Relaxed structures: F-43m InP(110) on P31c Ge3N4(10-10)

2 cells of InP(110) on 1 of Ge3N4(10-10), with [001] along [0001]; the film is strained by +0.8% and −1.4% in the plane and +0.1% along its normal. The learned potential PET-MAD placed the film on the substrate, for up to three pairs of terminations. DFT then relaxed up to 6 Å on each side of the interface, with the rest of the substrate held and the rest of the film rigid, and the same atoms of each slab alone.

The interface (36 Ge, 22 In, 48 N and 22 P atoms), relaxed in r2SCAN+rVV10:
128
Lattice="5.9356 0 0 0 8.2073 0 0 0 57.6" pbc="T T F"
Ge 5.858 0.799 7.13
N 1.714 1.063 7.276
N 2.252 4.078 7.484
N 0.108 7.285 7.711
N 4.511 1.734 7.76
Ge 2.747 2.467 7.824
N 3.145 6.63 8.102
Ge 1.814 7.738 8.371
Ge 2.812 4.948 8.947
Ge 4.748 6.827 8.934
Ge 4.685 1.698 9.673
N 4.598 5.161 9.659
N 3.068 2.528 9.774
N 1.698 0.004 10.146
N 0.208 2.604 10.181
N 4.726 8.18 10.18
N 1.564 5.278 10.323
Ge 1.727 1.727 10.726
Ge 5.91 4.372 10.66
Ge 1.751 6.816 11.309
Ge 4.731 7.851 11.953
N 0.26 6.886 12.37
N 3.227 6.915 12.387
N 5.563 4.104 12.484
N 1.616 1.777 12.556
N 4.583 1.226 12.874
Ge 5.935 2.436 13.164
Ge 5.935 5.526 13.588
Ge 2.967 1.423 13.749
Ge 2.967 6.54 14.174
N 1.616 5.329 14.463
N 4.583 5.88 14.781
N 2.595 0 14.853
N 0.26 2.811 14.951
N 3.227 2.782 14.967
Ge 1.762 3.767 15.422
Ge 4.73 2.712 16.031
Ge 2.967 0.245 16.637
Ge 4.73 5.831 16.613
N 4.583 1.101 16.904
N 1.767 4.104 17.223
N 4.735 4.104 17.223
N 0.26 6.717 17.239
N 3.227 6.717 17.206
N 1.616 1.101 17.541
Ge 5.935 0.245 17.808
Ge 1.762 5.831 17.832
Ge 1.762 2.712 18.414
Ge 4.73 3.767 19.023
N 0.26 2.782 19.478
N 3.227 2.811 19.494
N 5.563 0 19.592
N 1.616 5.88 19.664
N 4.583 5.329 19.982
Ge 5.935 6.54 20.272
Ge 5.935 1.423 20.696
Ge 2.967 5.526 20.857
Ge 2.967 2.436 21.281
N 1.616 1.226 21.571
N 4.583 1.777 21.889
N 2.595 4.104 21.961
N 0.26 6.915 22.058
N 3.227 6.886 22.075
Ge 1.758 7.876 22.541
Ge 4.731 6.817 23.116
Ge 4.724 1.738 23.73
Ge 2.988 4.344 23.744
N 4.591 5.225 24.043
N 1.737 0.01 24.342
N 0.268 2.647 24.319
N 3.209 2.611 24.323
N 4.755 8.202 24.28
N 1.678 5.231 24.677
Ge 0.048 4.375 24.885
Ge 1.734 1.736 24.981
Ge 1.795 6.844 25.568
Ge 4.729 7.85 26.068
N 0.19 6.742 26.543
N 5.739 4.148 26.711
N 1.56 1.707 26.833
N 3.116 7.253 26.751
N 4.564 1.259 26.895
Ge 5.869 2.41 27.473
P 0.129 5.486 27.693
Ge 2.902 0.752 27.75
In 3.876 5.459 29.241
P 5.144 2.945 29.611
In 4.154 0.59 30.12
P 2.234 5.467 31.33
In 0.541 7.469 31.421
In 0.921 3.284 31.471
P 2.244 1.144 31.706
P 5.252 3.328 33.541
In 3.65 5.345 33.551
P 5.202 7.35 33.644
In 3.777 1.243 33.711
P 2.233 1.242 35.7
In 0.735 3.292 35.7
P 2.233 5.345 35.7
In 0.735 7.396 35.7
In 3.702 1.241 37.783
P 5.2 3.293 37.783
In 3.702 5.344 37.783
P 5.2 7.397 37.783
P 2.233 1.242 39.865
In 0.735 3.292 39.866
P 2.233 5.345 39.865
In 0.735 7.396 39.866
In 3.702 1.241 41.948
P 5.2 3.293 41.948
In 3.702 5.344 41.948
P 5.2 7.397 41.948
P 2.233 1.242 44.031
In 0.735 3.292 44.031
P 2.233 5.345 44.031
In 0.735 7.396 44.031
In 3.724 1.245 46.075
P 5.232 3.296 46.138
In 3.724 5.348 46.075
P 5.232 7.4 46.138
P 2.24 1.244 48.169
P 2.24 5.348 48.169
In 0.748 3.296 48.273
In 0.748 7.4 48.273
In 4.122 1.247 49.824
In 4.122 5.351 49.824
P 5.377 3.297 50.492
P 5.377 7.401 50.492

The strained slab of F-43m InP(110) alone (22 In and 22 P atoms), relaxed in r2SCAN+rVV10:
44
Lattice="5.9356 0 0 0 8.2073 0 0 0 34.56" pbc="T T F"
P 5.396 3.281 6.639
P 5.396 7.385 6.639
In 4.138 1.229 7.314
In 4.137 5.333 7.314
In 0.748 3.28 8.856
In 0.748 7.383 8.856
P 2.247 1.228 8.973
P 2.247 5.331 8.973
P 5.244 3.277 11.005
P 5.244 7.381 11.005
In 3.736 1.225 11.061
In 3.737 5.329 11.061
P 2.245 1.221 13.112
In 0.747 3.272 13.113
P 2.245 5.325 13.112
In 0.747 7.376 13.113
In 3.715 1.22 15.195
P 5.213 3.273 15.195
In 3.715 5.324 15.195
P 5.213 7.377 15.195
P 2.245 1.221 17.278
In 0.747 3.272 17.278
P 2.245 5.325 17.278
In 0.747 7.376 17.278
In 3.715 1.22 19.361
P 5.213 3.273 19.361
In 3.715 5.324 19.361
P 5.213 7.377 19.361
P 2.245 1.221 21.443
In 0.747 3.272 21.444
P 2.245 5.325 21.443
In 0.747 7.376 21.444
In 3.737 1.225 23.488
In 3.737 5.328 23.488
P 5.244 3.276 23.55
P 5.244 7.38 23.55
P 2.252 1.224 25.582
P 2.252 5.328 25.582
In 0.761 3.276 25.686
In 0.761 7.38 25.686
In 4.135 1.227 27.236
In 4.135 5.33 27.236
P 5.389 3.277 27.904
P 5.389 7.381 27.904
